Relaxed point defects in Cr2GeC (P63/mmc)

Each is one defect in a periodic cell, named by the atoms that it adds and removes. Nearby atoms may have rearranged, and its site needn't be the most stable one. Unless it was free, the lattice is the bulk crystal's, which may come from another functional.

One Ge vacancy (C24Cr48Ge23, net moment 8.6 μB), relaxed in r2SCAN:
95
Lattice="-9.0725 -5.238 0 9.0725 -5.238 0 0 0 12.0389" pbc="T T T"
Cr -6.051 -6.98 1.03
Cr -3.001 -6.997 1.022
Cr 0 -6.967 0.962
Cr 3.001 -6.997 1.022
Cr 6.051 -6.98 1.03
Cr -7.546 -4.373 0.962
Cr -4.541 -4.365 1.03
Cr -1.51 -4.369 1.03
Cr 1.51 -4.369 1.03
Cr 4.541 -4.365 1.03
Cr 7.546 -4.373 0.962
Cr 0 -1.719 1.022
Ge -2.879 -8.755 3.01
Ge 2.879 -8.755 3.01
Ge -1.418 -6.224 3.01
Ge 1.418 -6.224 3.01
Ge -4.524 -6.118 3.01
Ge 4.524 -6.118 3.01
Ge -7.612 -5.973 3.01
Ge 7.612 -5.973 3.01
Ge -3.024 -3.492 3.01
Ge 0 -3.478 3.01
Ge 3.024 -3.492 3.01
Cr -6.051 -6.98 4.99
Cr -3.001 -6.997 4.997
Cr 3.001 -6.997 4.997
Cr 6.051 -6.98 4.99
Cr -4.541 -4.365 4.99
Cr -1.51 -4.369 4.99
Cr 1.51 -4.369 4.99
Cr 4.541 -4.365 4.99
Cr 0 -1.719 4.997
Cr 0 -6.967 5.058
Cr -7.546 -4.373 5.058
Cr 7.546 -4.373 5.058
C -3.022 -5.24 6.029
C 3.022 -5.24 6.029
C -4.54 -2.62 6.029
C -1.511 -2.616 6.029
C 1.511 -2.616 6.029
C 4.54 -2.62 6.029
C -1.512 -7.857 6.066
C 1.512 -7.857 6.066
C -6.031 -5.248 6.06
C 0 -5.218 6.06
C 6.031 -5.248 6.06
C 0 0 6.066
Cr -3.024 -3.492 7.043
Cr 3.024 -3.492 7.043
Cr 0 -8.73 7.067
Cr -4.523 -6.119 7.051
Cr -1.519 -6.099 7.07
Cr 1.519 -6.099 7.07
Cr 4.523 -6.119 7.051
Cr -6.034 -3.492 7.07
Cr 0 -3.477 7.051
Cr 6.034 -3.492 7.07
Cr -1.519 -0.885 7.07
Cr 1.519 -0.885 7.07
Ge -3.033 -6.979 9.029
Ge 0 -6.977 9.029
Ge 3.033 -6.979 9.029
Ge -7.555 -4.368 9.029
Ge -4.521 -4.372 9.029
Ge 4.521 -4.372 9.029
Ge 7.555 -4.368 9.029
Ge -1.514 -4.348 9.029
Ge 1.514 -4.348 9.029
Ge -3.038 -1.756 9.029
Ge 0 -1.757 9.029
Ge 3.038 -1.756 9.029
Cr 0 -8.73 10.991
Cr -4.523 -6.119 11.007
Cr -1.519 -6.099 10.988
Cr 1.519 -6.099 10.988
Cr 4.523 -6.119 11.007
Cr -6.034 -3.492 10.988
Cr -3.024 -3.492 11.015
Cr 0 -3.477 11.007
Cr 3.024 -3.492 11.015
Cr 6.034 -3.492 10.988
Cr -1.519 -0.885 10.988
Cr 1.519 -0.885 10.988
C -1.512 -7.857 11.992
C 1.512 -7.857 11.992
C -6.031 -5.248 11.999
C -3.022 -5.24 12.03
C 0 -5.218 11.999
C 3.022 -5.24 12.03
C 6.031 -5.248 11.999
C -4.54 -2.62 12.03
C -1.511 -2.616 12.03
C 1.511 -2.616 12.03
C 4.54 -2.62 12.03
C 0 0 11.992
